Relaxed structures: Fm-3m RbBr(100) on Pm-3m CsPbF3(100)

1 cell of RbBr(100) on 1 of CsPbF3(100), with [01-1] along [010]; the film is strained by −1.0% and −1.0% in the plane and +0.4% along its normal. The learned potential PET-MAD placed the film on the substrate, for up to three pairs of terminations. DFT then relaxed up to 6 Å on each side of the interface, with the rest of the substrate held and the rest of the film rigid, and the same atoms of each slab alone.

The interface (6 Br, 4 Cs, 12 F, 4 Pb and 6 Rb atoms), relaxed in r2SCAN+rVV10:
32
Lattice="4.8015 0 0 0 4.8015 0 0 0 50.4" pbc="T T F"
Pb 2.391 2.399 6.799
F 2.389 0.003 7.209
F 4.801 2.4 7.209
F 2.397 2.399 9.007
Cs 4.796 4.801 9.148
F 2.401 0 11.498
F 0 2.401 11.498
Pb 2.401 2.401 11.498
Cs 0 0 13.898
F 2.401 2.401 13.898
F 2.401 0 16.299
F 0 2.401 16.299
Pb 2.401 2.401 16.299
Cs 0 0 18.7
F 2.401 2.401 18.7
F 2.388 0.152 20.782
F 0.027 2.283 20.943
Pb 2.411 2.431 21.089
Cs 0.01 4.799 23.036
F 2.368 1.803 23.465
Rb 2.351 1.958 26.272
Br 4.749 4.346 26.482
Br 2.356 1.907 29.798
Rb 4.759 4.304 29.879
Rb 2.358 1.866 33.284
Br 4.759 4.267 33.284
Br 2.358 1.866 36.726
Rb 4.759 4.267 36.726
Rb 2.369 1.875 40.175
Br 4.755 4.267 40.167
Br 2.357 1.865 43.6
Rb 4.759 4.267 43.6

The strained slab of Fm-3m RbBr(100) alone (6 Br and 6 Rb atoms), relaxed in r2SCAN+rVV10:
12
Lattice="4.8015 0 0 0 4.8015 0 0 0 30.24" pbc="T T F"
Rb 2.358 1.868 6.522
Br 4.757 4.27 6.527
Br 2.358 1.868 9.959
Rb 4.759 4.268 9.957
Rb 2.358 1.866 13.401
Br 4.759 4.267 13.401
Br 2.358 1.866 16.843
Rb 4.759 4.267 16.843
Rb 2.369 1.875 20.293
Br 4.755 4.267 20.285
Br 2.357 1.865 23.717
Rb 4.759 4.267 23.718

The interface (6 Br, 4 Cs, 12 F, 4 Pb and 6 Rb atoms), relaxed in r2SCAN+rVV10:
32
Lattice="4.8015 0 0 0 4.8015 0 0 0 50.4" pbc="T T F"
F 2.376 2.401 6.714
Cs 0.022 0.003 6.878
F 2.346 0.023 8.905
F 0.057 2.371 8.899
Pb 2.434 2.416 9.013
Cs 0 0 11.554
F 2.401 2.401 11.554
F 2.401 0 13.954
F 0 2.401 13.954
Pb 2.401 2.401 13.954
Cs 0 0 16.355
F 2.401 2.401 16.355
F 2.401 0 18.756
F 0 2.401 18.756
Pb 2.401 2.401 18.756
Cs 0.01 4.795 21.131
F 2.453 2.373 21.237
F 0.127 2.39 22.978
F 2.424 4.79 23.281
Pb 2.381 2.384 23.478
Rb 3.385 4.764 26.383
Br 0.947 2.359 26.59
Br 3.398 4.725 29.88
Rb 1.002 2.325 29.965
Br 1.024 2.29 33.369
Rb 3.425 4.69 33.369
Rb 1.024 2.29 36.811
Br 3.425 4.69 36.811
Br 1.02 2.29 40.253
Rb 3.436 4.699 40.26
Rb 1.024 2.29 43.686
Br 3.424 4.69 43.685
